Relaxed point defects in KInGe4Se6S4 (C2221)

Each is one defect in a periodic cell, named by the atoms that it adds and removes. Nearby atoms may have rearranged, and its site needn't be the most stable one. Unless it was free, the lattice is the bulk crystal's, which may come from another functional.

One S vacancy (Ge16In4K4S15Se24, charge +2), loosely relaxed in r2SCAN+rVV10:
63
Lattice="12.2817 0 0 0 -14.2094 0 6.1409 -7.1047 -10.7052" pbc="T T T"
Se 7.074 -14.163 -10.694
Ge 17.882 -15.966 -10.402
Ge 11.787 -8.912 -10.358
Se 13.249 -7.035 -10.386
Se 7.029 -17.81 -10.237
Se 13.17 -10.761 -10.152
S 16.552 -12.126 -9.201
Se 10.369 -13.446 -8.993
Se 16.615 -6.359 -9.044
Ge 15.361 -13.987 -8.939
Ge 8.985 -7.193 -8.856
S 16.538 -15.857 -8.614
S 10.498 -8.697 -8.492
In 6.131 -18.95 -8.097
K 12.143 -16.426 -8.073
In 12.32 -11.997 -8.006
K 5.518 -9.441 -7.964
S 14.233 -8.567 -7.516
S 8.038 -15.712 -7.438
Ge 9.107 -13.784 -7.081
Ge 15.33 -6.643 -7.119
Se 14.071 -13.683 -7.035
Se 8.173 -6.157 -7.048
S 7.843 -11.963 -6.781
S 14.074 -4.833 -6.844
Se 11.53 -10.704 -5.888
Se 5.421 -17.928 -5.822
Ge 6.692 -15.987 -5.687
Ge 12.917 -8.832 -5.71
Se 5.113 -14.271 -5.308
Se 11.413 -7.065 -5.335
Se 4.568 -7.042 -5.339
Se 10.598 -14.108 -5.235
Ge 6.536 -12.438 -5.043
Ge 12.894 -5.268 -4.975
Se 5.184 -10.582 -4.768
Se 11.496 -3.405 -4.826
S 14.109 -9.245 -3.861
S 7.83 -16.424 -3.787
Se 8.031 -7.779 -3.788
Se 14.097 -14.876 -3.656
Ge 9.12 -14.673 -3.478
Ge 3.03 -7.396 -3.542
S 7.888 -12.707 -3.171
S 1.931 -5.482 -3.188
K 12.215 -11.952 -2.732
In 6.156 -9.248 -2.734
K 6.22 -4.995 -2.602
In 12.261 -2.264 -2.621
S 10.338 -5.535 -2.14
S 4.239 -12.633 -1.981
Ge 3.213 -14.613 -1.843
Ge 9.278 -7.481 -1.845
Se 10.382 -14.929 -1.573
S 10.575 -9.267 -1.573
Se 4.311 -7.749 -1.64
S 4.483 -2.182 -1.516
Ge 6.341 -12.643 -1.276
Se 6.956 -10.525 -0.588
Se 0.707 -3.42 -0.41
Ge 11.653 -5.339 -0.345
Se 1.609 -14.204 -0.071
Se 7.714 -7.203 -0.054

One S vacancy (Ge16In4K4S15Se24, charge -2), loosely relaxed in r2SCAN+rVV10:
63
Lattice="12.2817 0 0 0 -14.2094 0 6.1409 -7.1047 -10.7052" pbc="T T T"
Se 13.869 -14.296 -10.697
Se 7.574 -7.136 -10.702
Se 13.038 -7.028 -10.477
Ge 17.827 -16.051 -10.393
Se 7.028 -17.822 -10.193
Se 13.321 -10.676 -10.176
Ge 11.575 -8.856 -9.588
S 10.214 -18.88 -9.294
S 16.662 -12.152 -9.157
Se 10.448 -13.405 -9.098
Se 16.587 -6.262 -9.093
Ge 9.442 -6.876 -8.973
Ge 15.39 -13.964 -8.906
S 16.525 -15.862 -8.591
K 12.057 -16.459 -8.182
In 12.472 -11.946 -8.172
K 6.07 -9.177 -8.13
In 6.294 -19.104 -8.021
S 14.314 -8.608 -7.563
S 8.104 -15.675 -7.538
Ge 9.204 -13.754 -7.18
Ge 15.318 -6.636 -7.2
Se 14.067 -13.722 -7.024
Se 7.991 -6.522 -7.032
S 14.043 -4.825 -6.905
S 7.932 -11.948 -6.849
Se 11.623 -10.787 -5.96
Se 5.455 -17.846 -5.863
Ge 12.919 -8.869 -5.835
Ge 6.791 -15.952 -5.749
Se 11.353 -7.124 -5.577
Se 5.258 -14.203 -5.394
Se 10.718 -14.122 -5.387
Se 4.549 -6.982 -5.378
Ge 12.798 -5.314 -5.104
Ge 6.719 -12.403 -5.006
Se 5.294 -10.56 -4.881
Se 11.385 -3.481 -4.867
S 7.994 -16.343 -3.892
S 14.062 -9.226 -3.93
Se 14.329 -15.185 -3.662
Se 7.92 -7.772 -3.7
Ge 9.192 -14.487 -3.592
Ge 2.996 -7.387 -3.627
S 14.067 -5.54 -3.277
S 8.012 -12.629 -3.201
In 6.067 -9.346 -2.704
In 12.292 -2.256 -2.721
K 12.828 -12.151 -2.645
K 6.05 -4.676 -2.428
S 10.316 -5.629 -2.15
S 4.153 -12.816 -2.103
Ge 9.219 -7.548 -1.8
Se 10.531 -14.771 -1.726
Se 4.236 -7.733 -1.702
Ge 3.101 -14.759 -1.59
S 10.489 -9.369 -1.548
S 4.349 -2.246 -0.984
Se 6.856 -10.583 -0.597
Se 0.674 -3.485 -0.503
Ge 11.643 -5.395 -0.369
Ge 5.403 -12.418 -0.261
Se 0.889 -7.156 -0.073

One S vacancy (Ge16In4K4S15Se24, charge +1, atomic moments summing to 0.6 μB), loosely relaxed in r2SCAN+rVV10:
63
Lattice="12.2817 0 0 0 -14.2094 0 6.1409 -7.1047 -10.7052" pbc="T T T"
Ge 17.893 -16.001 -10.378
Ge 11.717 -8.947 -10.277
Se 13.115 -6.989 -10.263
Se 7.062 -17.825 -10.187
Se 13.185 -10.75 -10.151
S 16.567 -12.111 -9.194
Se 16.605 -6.317 -9.057
Se 10.35 -13.398 -8.981
Ge 9.347 -6.804 -8.977
Ge 15.373 -13.975 -8.941
S 16.541 -15.85 -8.601
S 10.297 -8.839 -8.579
K 12.082 -16.411 -8.06
In 6.22 -19.031 -8.04
In 12.331 -11.963 -8.015
K 6.004 -9.266 -8.012
S 8.022 -15.668 -7.453
S 14.237 -8.563 -7.537
Ge 9.102 -13.751 -7.065
Se 14.054 -13.697 -7.054
Ge 15.327 -6.636 -7.145
Se 8.093 -6.356 -7.042
S 14.065 -4.821 -6.854
S 7.841 -11.937 -6.723
Se 5.395 -17.894 -5.842
Se 11.602 -10.759 -5.828
Ge 6.68 -15.971 -5.699
Ge 12.902 -8.826 -5.747
Se 11.377 -7.064 -5.425
Se 4.558 -7.018 -5.352
Se 5.1 -14.258 -5.306
Se 10.587 -14.069 -5.219
Ge 6.515 -12.427 -5.002
Ge 12.852 -5.273 -5.012
Se 5.167 -10.557 -4.795
Se 11.424 -3.434 -4.833
S 14.089 -9.206 -3.879
S 7.853 -16.419 -3.823
Se 8.037 -7.844 -3.769
Se 14.146 -14.995 -3.702
Ge 3.016 -7.368 -3.563
Ge 9.096 -14.639 -3.472
S 1.882 -5.476 -3.217
S 7.837 -12.707 -3.115
In 6.113 -9.26 -2.728
In 12.25 -2.265 -2.654
K 12.397 -12.052 -2.63
K 6.264 -4.972 -2.627
S 10.338 -5.598 -2.147
S 4.152 -12.642 -1.997
Ge 3.139 -14.653 -1.794
Ge 9.284 -7.546 -1.828
Se 4.299 -7.703 -1.656
Se 10.378 -14.92 -1.584
S 4.593 -2.109 -1.568
S 10.581 -9.335 -1.543
Ge 6.218 -12.661 -1.215
Se 6.866 -10.532 -0.569
Se 0.7 -3.443 -0.451
Ge 11.643 -5.355 -0.349
Se 7.722 -7.223 -0.049
Se 0.923 -7.08 -0.005
Se 1.596 -0.091 -0.038

One S vacancy (Ge16In4K4S15Se24, charge -1, atomic moments summing to 0.7 μB), relaxed in r2SCAN+rVV10:
63
Lattice="12.2817 0 0 0 -14.2094 0 6.1409 -7.1047 -10.7052" pbc="T T T"
Se 13.133 -21.276 -10.66
Se 7.743 -7.238 -10.67
Ge 17.839 -16.052 -10.364
Se 7.049 -17.835 -10.191
Se 13.207 -10.633 -10.105
Ge 11.569 -8.791 -9.964
S 10.339 -19.141 -9.233
S 16.595 -12.133 -9.185
Se 10.424 -13.38 -9.081
Se 16.587 -6.263 -9.082
Ge 15.369 -13.97 -8.913
Ge 9.487 -7.052 -8.92
S 16.512 -15.863 -8.575
K 11.969 -16.447 -8.096
In 12.395 -11.941 -8.075
K 5.88 -9.255 -8.053
In 6.335 -19.145 -8.039
S 8.128 -15.685 -7.531
S 14.283 -8.557 -7.536
Ge 9.18 -13.742 -7.163
Ge 15.325 -6.603 -7.174
Se 7.999 -6.656 -7.058
Se 14.056 -13.697 -7.024
S 7.89 -11.949 -6.857
S 14.061 -4.789 -6.879
Se 5.545 -17.906 -5.858
Se 11.553 -10.698 -5.936
Ge 12.922 -8.824 -5.784
Ge 6.816 -15.966 -5.742
Se 11.373 -7.073 -5.519
Se 5.256 -14.237 -5.387
Se 10.712 -14.091 -5.374
Se 4.556 -6.981 -5.366
Ge 12.828 -5.268 -5.064
Ge 6.695 -12.413 -5.005
Se 5.253 -10.585 -4.85
Se 11.378 -3.464 -4.829
S 8.011 -16.319 -3.871
S 14.074 -9.193 -3.892
Se 14.224 -15.084 -3.707
Se 7.958 -7.834 -3.709
Ge 9.191 -14.456 -3.576
Ge 3.015 -7.354 -3.594
S 8.01 -12.592 -3.21
S 14.105 -5.496 -3.244
K 12.666 -12.086 -2.661
In 6.065 -9.349 -2.702
In 12.264 -2.244 -2.685
K 6.278 -4.795 -2.5
S 10.319 -5.642 -2.16
S 4.165 -12.752 -2.146
Ge 9.232 -7.565 -1.795
Se 10.498 -14.766 -1.69
Ge 3.131 -14.711 -1.729
Se 4.276 -7.701 -1.684
S 10.494 -9.383 -1.512
S 4.416 -2.239 -1.281
Se 6.798 -10.53 -0.523
Se 0.642 -3.455 -0.464
Ge 11.627 -5.387 -0.367
Ge 5.459 -12.444 -0.328
Se 7.71 -7.179 -0.009
Se 0.881 -7.138 -0.038

One Se vacancy (Ge16In4K4S16Se23, charge +2), loosely relaxed in r2SCAN+rVV10:
63
Lattice="12.2817 0 0 0 -14.2094 0 6.1409 -7.1047 -10.7052" pbc="T T T"
Ge 17.969 -16.021 -10.345
Se 7.192 -17.807 -10.16
Ge 11.319 -9.516 -10.215
Se 13.17 -10.787 -10.094
S 11.172 -20.154 -9.244
S 16.461 -12.171 -9.239
Se 16.617 -6.194 -9.119
Se 10.368 -13.263 -9.041
Ge 15.386 -14.105 -8.943
Ge 9.231 -7.1 -8.942
S 16.636 -15.903 -8.552
S 9.967 -9.222 -8.552
In 6.261 -19.01 -8.048
K 11.708 -16.383 -7.911
In 12.402 -12.107 -7.885
K 5.6 -9.365 -7.946
S 14.236 -8.437 -7.642
S 8.089 -15.569 -7.487
Ge 15.331 -6.517 -7.214
Ge 9.122 -13.62 -7.104
Se 8.084 -6.473 -7.066
Se 14.079 -13.886 -7.034
S 14.067 -4.709 -6.884
S 7.842 -11.842 -6.726
Se 5.588 -17.885 -5.806
Se 11.707 -10.724 -5.819
Ge 12.994 -8.778 -5.803
Ge 6.821 -15.911 -5.68
Se 11.413 -7.062 -5.513
Se 4.562 -6.939 -5.428
Se 5.229 -14.214 -5.276
Se 10.673 -13.997 -5.332
Ge 12.84 -5.227 -5.07
Ge 6.655 -12.374 -4.898
Se 5.139 -10.6 -4.75
Se 11.323 -3.47 -4.804
S 14.17 -9.12 -3.924
S 8.056 -16.281 -3.839
Se 8.139 -8.054 -3.768
Se 14.266 -15.237 -3.683
Ge 3.053 -7.25 -3.615
Ge 9.192 -14.397 -3.515
S 14.135 -5.409 -3.263
S 7.937 -12.595 -3.07
In 6.049 -9.203 -2.776
K 6.701 -4.985 -2.789
K 12.478 -11.94 -2.696
In 12.175 -2.291 -2.657
S 3.84 -12.5 -2.206
S 10.35 -5.712 -2.194
Ge 3.082 -14.607 -1.779
Ge 9.33 -7.663 -1.809
Se 4.374 -7.504 -1.717
Se 10.524 -14.725 -1.65
S 5.033 -1.549 -1.49
S 10.593 -9.455 -1.444
Ge 5.089 -12.096 -0.486
Se 6.59 -10.429 -0.43
Ge 11.601 -5.399 -0.364
Se 0.581 -3.439 -0.422
Se 7.734 -7.32 -0.059
Se 0.937 -7.065 -0.016
Se 1.564 -0.13 -0.011

One Se vacancy (Ge16In4K4S16Se23, charge -2), relaxed in r2SCAN+rVV10:
63
Lattice="12.2817 0 0 0 -14.2094 0 6.1409 -7.1047 -10.7052" pbc="T T T"
Se 7.702 -21.301 -10.702
Se 13.882 -14.208 -10.7
Ge 17.836 -15.976 -10.379
Se 6.949 -17.832 -10.203
Se 13.019 -10.727 -10.143
Ge 11.859 -8.511 -10.082
S 10.713 -19.403 -9.289
S 16.665 -12.034 -9.146
Se 16.566 -6.388 -9.083
Se 10.396 -13.523 -9.013
Ge 15.382 -13.848 -8.905
Ge 9.286 -6.812 -8.892
S 16.521 -15.756 -8.591
S 10.074 -8.842 -8.498
K 12.051 -16.56 -8.243
In 12.303 -11.95 -8.061
K 6.602 -9.267 -8.073
In 6.134 -19.038 -8.04
S 14.146 -8.608 -7.588
S 8.027 -15.78 -7.46
Ge 15.295 -6.727 -7.179
Ge 9.154 -13.879 -7.1
Se 14.062 -13.637 -7.019
Se 7.976 -6.297 -7.003
S 14.081 -4.88 -6.873
S 7.906 -12.068 -6.784
Se 5.312 -17.846 -5.851
Se 11.571 -10.824 -5.811
Ge 12.827 -8.864 -5.79
Ge 6.699 -15.989 -5.673
Se 4.543 -7.105 -5.393
Se 11.328 -7.083 -5.438
Se 5.184 -14.232 -5.275
Se 10.694 -14.205 -5.317
Ge 12.839 -5.32 -5.05
Ge 6.686 -12.453 -4.93
Se 5.436 -10.49 -4.906
Se 11.452 -3.462 -4.868
S 7.94 -16.434 -3.851
S 14.051 -9.246 -3.938
Se 14.105 -14.985 -3.693
Se 7.927 -7.671 -3.687
Ge 3.013 -7.436 -3.602
Ge 9.149 -14.585 -3.544
S 1.876 -5.539 -3.259
S 8.01 -12.701 -3.134
In 6.156 -9.357 -2.652
In 12.273 -2.271 -2.673
K 12.676 -12.055 -2.637
K 5.935 -4.781 -2.473
S 4.012 -12.52 -2.178
S 10.372 -5.545 -2.108
Ge 3.147 -14.517 -1.801
Ge 9.238 -7.455 -1.796
Se 4.251 -7.79 -1.685
Se 10.402 -14.94 -1.632
S 10.524 -9.266 -1.549
S 4.49 -1.994 -1.394
Ge 5.811 -12.841 -0.613
Se 6.881 -10.57 -0.569
Se 0.814 -3.477 -0.511
Ge 11.69 -5.323 -0.321
Se 0.921 -7.095 0

One Se vacancy (Ge16In4K4S16Se23, charge +1, atomic moments summing to 0.6 μB), loosely relaxed in r2SCAN+rVV10:
63
Lattice="12.2817 0 0 0 -14.2094 0 6.1409 -7.1047 -10.7052" pbc="T T T"
Ge 17.927 -15.984 -10.337
Se 7.207 -17.723 -10.186
Ge 11.308 -9.124 -10.178
Se 13.182 -10.478 -10.071
S 11.423 -6.886 -9.549
S 16.438 -12.137 -9.235
Se 10.388 -13.186 -9.024
Ge 9.19 -7.344 -8.973
Se 16.643 -6.161 -9.045
Ge 15.341 -14.056 -8.929
S 9.661 -9.521 -8.732
S 16.591 -15.865 -8.544
In 6.371 -18.999 -8.098
K 11.757 -16.323 -7.963
In 12.431 -11.899 -7.986
K 5.517 -9.341 -7.939
S 8.141 -15.504 -7.512
S 14.335 -8.372 -7.537
Ge 9.138 -13.54 -7.098
Se 8.27 -6.355 -7.127
Ge 15.395 -6.439 -7.103
Se 14.026 -13.753 -7.045
S 14.092 -4.653 -6.806
S 7.802 -11.795 -6.722
Se 5.678 -17.896 -5.844
Se 11.749 -10.648 -5.819
Ge 6.836 -15.883 -5.741
Ge 13.043 -8.717 -5.737
Se 5.191 -14.232 -5.357
Se 11.456 -7.018 -5.432
Se 10.648 -13.89 -5.285
Se 4.631 -6.875 -5.322
Ge 6.543 -12.356 -4.958
Ge 12.872 -5.182 -4.987
Se 11.309 -3.455 -4.776
Se 5.091 -10.559 -4.716
S 8.027 -16.252 -3.869
S 14.197 -9.075 -3.847
Se 14.075 -15.034 -3.732
Se 8.023 -8.078 -3.71
Ge 9.154 -14.384 -3.511
Ge 3.096 -7.218 -3.527
S 1.902 -5.358 -3.184
S 7.847 -12.574 -3.114
K 12.556 -11.915 -2.673
In 6.03 -9.35 -2.586
K 6.597 -4.918 -2.609
In 12.13 -2.204 -2.644
S 10.253 -5.694 -2.182
S 4.034 -12.649 -2.131
Ge 3.088 -14.649 -1.862
Ge 9.251 -7.662 -1.79
Se 10.423 -14.673 -1.61
Se 4.373 -7.551 -1.615
S 4.597 -2.082 -1.621
S 10.571 -9.42 -1.446
Ge 5.941 -12.844 -0.977
Se 6.596 -10.665 -0.363
Ge 11.538 -5.346 -0.383
Se 0.514 -3.382 -0.431
Se 1.553 -14.257 -0.078
Se 7.68 -7.307 -0.018
Se 0.873 -7.01 -0.017

One Ge vacancy (Ge15In4K4S16Se24, charge -4), relaxed in r2SCAN+rVV10:
63
Lattice="12.2817 0 0 0 -14.2094 0 6.1409 -7.1047 -10.7052" pbc="T T T"
Se 6.997 -14.245 -10.686
Se 13.169 -10.756 -10.531
Se 12.938 -7.011 -10.467
Ge 11.64 -8.979 -10.414
Ge 17.778 -16.023 -10.251
Se 6.907 -17.853 -10.056
S 16.622 -11.965 -9.284
Se 10.403 -13.537 -9.087
S 10.33 -18.782 -8.993
Ge 15.29 -13.72 -8.959
Se 16.662 -6.502 -9.017
S 10.47 -9.425 -8.606
S 16.377 -15.65 -8.541
In 11.964 -11.517 -8.275
K 12.328 -16.444 -8.219
K 7.214 -9.038 -8.109
In 6.328 -19.229 -7.867
S 7.973 -15.737 -7.511
S 14.287 -8.809 -7.364
Ge 9.149 -13.865 -7.177
Se 13.918 -13.233 -7.184
Ge 15.377 -6.858 -7.14
S 14.122 -5.022 -6.886
S 7.922 -12.033 -6.85
Se 7.91 -6.32 -6.527
Se 5.125 -17.703 -5.97
Ge 6.615 -15.96 -5.741
Se 11.697 -10.945 -5.605
Ge 12.88 -8.953 -5.616
Se 11.362 -7.144 -5.518
Se 10.673 -14.227 -5.393
Se 5.17 -14.139 -5.35
Se 4.602 -7.1 -5.296
Ge 12.857 -5.374 -5.059
Ge 6.703 -12.407 -4.988
Se 5.409 -10.476 -4.919
Se 11.556 -3.448 -4.884
S 7.863 -16.393 -3.915
Se 14.222 -14.854 -3.787
S 14.028 -9.24 -3.697
Se 8.026 -7.938 -3.712
Ge 9.137 -14.585 -3.611
Ge 3.029 -7.431 -3.551
S 8.008 -12.699 -3.203
S 1.857 -5.545 -3.227
K 6.342 -4.986 -3.067
In 12.392 -2.135 -2.72
In 6.134 -9.422 -2.634
K 12.591 -12.121 -2.417
S 10.374 -5.67 -2.208
S 4.149 -12.571 -1.991
Ge 9.249 -7.572 -1.79
Se 10.425 -14.895 -1.718
Ge 3.02 -14.498 -1.692
Se 4.351 -7.728 -1.659
S 4.374 -2.085 -1.647
S 10.497 -9.38 -1.429
Se 6.985 -10.693 -0.585
Se 0.736 -3.436 -0.545
Ge 11.675 -5.342 -0.415
Se 7.695 -7.072 -0.076
Ge 5.255 -12.273 -0.005
Se 1.462 -0.083 -0.047

One Ge vacancy (Ge15In4K4S16Se24, charge -3, atomic moments summing to 0.6 μB), loosely relaxed in r2SCAN+rVV10:
63
Lattice="12.2817 0 0 0 -14.2094 0 6.1409 -7.1047 -10.7052" pbc="T T T"
Se 13.242 -10.715 -10.457
Ge 11.65 -8.992 -10.372
Se 12.932 -7.014 -10.434
Ge 17.721 -16.018 -10.345
Se 6.857 -17.842 -10.193
S 16.569 -12.02 -9.303
Se 10.346 -13.452 -9.086
Ge 15.264 -13.793 -9.005
S 10.241 -18.839 -8.939
Se 16.874 -6.667 -8.909
S 16.37 -15.711 -8.591
S 10.517 -9.417 -8.547
In 12.009 -11.536 -8.238
K 12.126 -16.337 -8.128
In 6.405 -19.142 -7.96
K 7.349 -8.952 -8.008
S 7.96 -15.688 -7.553
S 14.37 -8.831 -7.343
Ge 9.107 -13.803 -7.173
Se 13.888 -13.353 -7.222
Ge 15.451 -6.885 -7.1
Se 8.523 -5.908 -7.032
S 14.181 -5.05 -6.927
S 7.847 -12.003 -6.809
Se 5.265 -17.813 -5.952
Ge 6.662 -15.974 -5.753
Se 11.742 -10.943 -5.586
Ge 12.952 -8.972 -5.605
Se 11.453 -7.164 -5.465
Se 10.634 -14.196 -5.397
Se 5.15 -14.21 -5.342
Se 4.62 -7.092 -5.224
Ge 12.92 -5.357 -5.086
Ge 6.644 -12.44 -4.952
Se 11.576 -3.457 -4.931
Se 5.308 -10.54 -4.845
S 7.908 -16.415 -3.935
Se 14.226 -14.926 -3.802
Se 7.901 -7.905 -3.752
S 14.088 -9.224 -3.678
Ge 9.121 -14.573 -3.596
Ge 3.048 -7.405 -3.476
S 7.962 -12.706 -3.174
S 1.907 -5.499 -3.237
K 6.138 -4.87 -2.773
In 12.359 -2.161 -2.736
In 6.071 -9.443 -2.594
K 12.552 -12.172 -2.467
S 10.331 -5.62 -2.269
S 4.134 -12.634 -1.995
Ge 9.208 -7.515 -1.877
Se 10.419 -14.889 -1.718
Ge 3.003 -14.567 -1.704
Se 4.327 -7.73 -1.577
S 4.383 -2.132 -1.6
S 10.422 -9.351 -1.524
Ge 11.618 -5.329 -0.451
Se 0.677 -3.426 -0.537
Se 6.821 -10.638 -0.444
Se 0.791 -7.136 -0.057
Se 7.662 -7.095 -0.134
Se 1.465 -0.12 -0.053
Ge 5.197 -12.363 -0.008

One In vacancy (Ge16In3K4S16Se24, charge -3), loosely relaxed in r2SCAN+rVV10:
63
Lattice="12.2817 0 0 0 -14.2094 0 6.1409 -7.1047 -10.7052" pbc="T T T"
Se 7.75 -21.283 -10.674
Se 13.868 -14.187 -10.691
Se 13.203 -7.082 -10.658
Ge 17.883 -16.115 -10.39
Se 6.854 -17.953 -10.264
Ge 11.698 -8.871 -10.347
Se 13.051 -10.777 -10.243
S 16.633 -12.028 -9.185
S 10.485 -19.14 -9.143
Se 16.64 -6.452 -9.099
Se 10.441 -13.525 -9.039
Ge 15.431 -13.893 -8.908
Ge 9.181 -6.74 -8.757
S 16.52 -15.791 -8.591
S 10.356 -8.684 -8.598
K 12.273 -16.428 -8.032
In 12.288 -11.94 -8.038
K 6.134 -9.12 -8.034
S 8.052 -15.796 -7.476
S 14.219 -8.682 -7.472
Ge 15.385 -6.732 -7.288
Ge 9.133 -13.894 -7.146
Se 14.11 -13.544 -7.022
Se 7.918 -6.49 -6.95
S 7.931 -12.03 -6.871
S 14.088 -4.921 -6.911
Se 5.439 -17.958 -5.825
Se 11.532 -10.777 -5.831
Ge 6.684 -16.116 -5.681
Ge 12.875 -8.864 -5.723
Se 10.705 -14.186 -5.364
Se 4.543 -7.08 -5.373
Se 11.365 -7.081 -5.406
Se 5.259 -14.232 -5.326
Ge 12.907 -5.33 -5.059
Ge 6.73 -12.447 -5.011
Se 5.386 -10.54 -4.861
Se 11.538 -3.439 -4.86
S 7.961 -16.366 -3.816
S 14.017 -9.253 -3.822
Se 14.117 -14.855 -3.675
Se 7.95 -7.721 -3.702
Ge 9.182 -14.547 -3.561
Ge 3.033 -7.455 -3.605
S 8.08 -12.619 -3.23
S 1.898 -5.552 -3.236
K 6.06 -4.868 -2.809
In 6.147 -9.328 -2.68
In 12.281 -2.225 -2.666
K 12.311 -11.976 -2.557
S 4.248 -12.653 -2.11
S 10.347 -5.507 -2.118
Ge 9.237 -7.429 -1.794
Ge 3.103 -14.549 -1.747
Se 4.288 -7.779 -1.67
Se 10.455 -14.858 -1.641
S 10.456 -9.249 -1.544
S 4.402 -2.139 -1.537
Se 6.906 -10.548 -0.493
Se 0.771 -3.442 -0.489
Ge 5.526 -12.431 -0.291
Ge 11.698 -5.343 -0.336
Se 0.889 -7.127 -0.027

One interstitial S atom (Ge16In4K4S17Se24, charge -2), loosely relaxed in r2SCAN+rVV10:
65
Lattice="12.2817 0 0 0 -14.2094 0 6.1409 -7.1047 -10.7052" pbc="T T T"
Se 13.738 -14.218 -10.694
Ge 11.616 -8.819 -10.389
Se 6.83 -17.781 -10.273
Se 6.814 -14.097 -10.325
Se 12.853 -10.783 -10.274
Ge 17.645 -15.961 -10.246
S 16.876 -9.079 -9.357
S 10.536 -18.923 -9.334
Se 16.299 -20.175 -9.142
Se 10.546 -13.836 -9.073
S 16.635 -11.089 -9.097
Ge 15.593 -13.769 -8.984
Ge 9.253 -6.501 -8.984
S 16.215 -16.047 -8.577
S 10.385 -8.404 -8.564
In 6.002 -18.927 -8.076
K 12.863 -16.469 -8.114
In 12.287 -12.08 -8.062
K 7.253 -9.485 -8.04
S 14.061 -8.699 -7.605
S 8.099 -16.023 -7.423
Ge 15.257 -6.834 -7.253
Ge 9.282 -14.151 -7.164
Se 7.967 -6.186 -7.087
Se 14.162 -13.478 -7.038
S 8.064 -12.309 -6.931
S 14.003 -5.055 -6.756
Se 11.303 -10.73 -6.028
Se 5.29 -17.911 -5.774
Ge 12.769 -8.921 -5.8
Ge 6.712 -16.077 -5.664
Se 4.551 -7.268 -5.508
Se 5.271 -14.231 -5.428
Se 10.783 -14.388 -5.35
Se 11.284 -7.177 -5.215
Ge 6.852 -12.522 -5.059
Se 5.658 -10.523 -5.05
Ge 12.849 -5.452 -4.885
Se 11.63 -3.475 -4.805
S 14.049 -9.527 -4.041
S 7.873 -16.471 -3.804
Se 13.966 -14.713 -3.653
Ge 3.022 -7.708 -3.718
Se 7.988 -7.599 -3.707
Ge 9.243 -14.722 -3.543
S 8.157 -12.763 -3.268
S 1.923 -5.846 -3.155
In 6.289 -9.36 -2.793
K 11.852 -11.972 -2.696
K 5.931 -5.041 -2.609
In 12.322 -2.294 -2.557
S 4.246 -12.56 -2.232
S 10.325 -5.386 -1.961
Ge 3.053 -14.414 -1.82
Se 4.247 -8.082 -1.782
Ge 9.174 -7.284 -1.709
S 4.267 -2.059 -1.551
Se 10.318 -15.168 -1.515
S 10.492 -9.087 -1.541
Se 1.108 -3.672 -0.675
Se 7.095 -10.615 -0.65
Ge 5.595 -12.379 -0.456
Se 7.034 -14.198 -0.057
Ge 11.564 -5.094 -0.058
Se 1.563 -14.08 -0.007

One interstitial Se atom (Ge16In4K4S16Se25, charge -2), relaxed in r2SCAN+rVV10:
65
Lattice="12.2817 0 0 0 -14.2094 0 6.1409 -7.1047 -10.7052" pbc="T T T"
Se 7.704 -21.253 -10.699
Se 13.142 -7.052 -10.594
Se 16.193 -18.951 -10.394
Ge 17.797 -15.99 -10.414
Ge 11.616 -8.806 -10.241
Se 7.321 -17.468 -10.142
Se 12.941 -10.711 -10.116
S 10.478 -19.014 -9.213
S 16.718 -11.813 -9.229
Ge 15.45 -13.645 -9.011
Se 10.515 -13.544 -8.943
Se 16.725 -7.262 -8.916
Ge 9.177 -6.584 -8.886
In 5.857 -18.985 -8.525
S 16.647 -15.491 -8.527
S 10.273 -8.512 -8.469
K 13.013 -16.353 -8.214
K 6.732 -9.426 -7.954
In 12.287 -11.918 -7.888
S 8.038 -15.703 -7.553
S 14.06 -8.926 -7.281
Ge 9.229 -13.904 -7.056
Ge 15.343 -7.12 -7.099
Se 7.778 -6.146 -7.129
S 14.14 -5.235 -7.073
Se 14.27 -13.341 -7.001
S 8.011 -12.072 -6.713
Se 5.27 -17.882 -6.105
Ge 6.668 -16.039 -5.824
Se 11.369 -10.793 -5.685
Ge 12.744 -8.928 -5.497
Se 10.727 -14.28 -5.258
Se 5.213 -14.248 -5.305
Se 4.546 -7.244 -5.263
Se 11.796 -17.565 -5.164
Se 11.338 -7.051 -5.224
Ge 12.98 -5.359 -5.15
Ge 6.741 -12.506 -4.905
Se 5.405 -10.597 -4.852
S 7.903 -16.548 -4.002
Se 14.075 -14.821 -3.684
Se 7.891 -7.592 -3.739
Ge 9.127 -14.731 -3.559
S 13.963 -9.263 -3.644
Ge 2.996 -7.461 -3.484
S 2 -5.464 -3.341
S 8.037 -12.823 -3.109
In 12.276 -2.356 -2.785
In 6.166 -9.208 -2.745
K 6.268 -4.883 -2.584
K 12.21 -12.1 -2.355
S 4.201 -12.645 -2.152
S 10.081 -4.932 -2.196
Ge 9.556 -7.316 -1.953
Ge 3.071 -14.535 -1.783
Se 10.364 -15.182 -1.665
Se 4.256 -7.78 -1.576
S 4.317 -2.137 -1.423
S 10.183 -9.944 -1.028
Se 6.876 -10.522 -0.615
Se 0.909 -3.464 -0.619
Se 0.594 -7.03 -0.489
Ge 11.506 -5.081 -0.537
Ge 5.51 -12.378 -0.362
Se 7.808 -6.944 -0.054
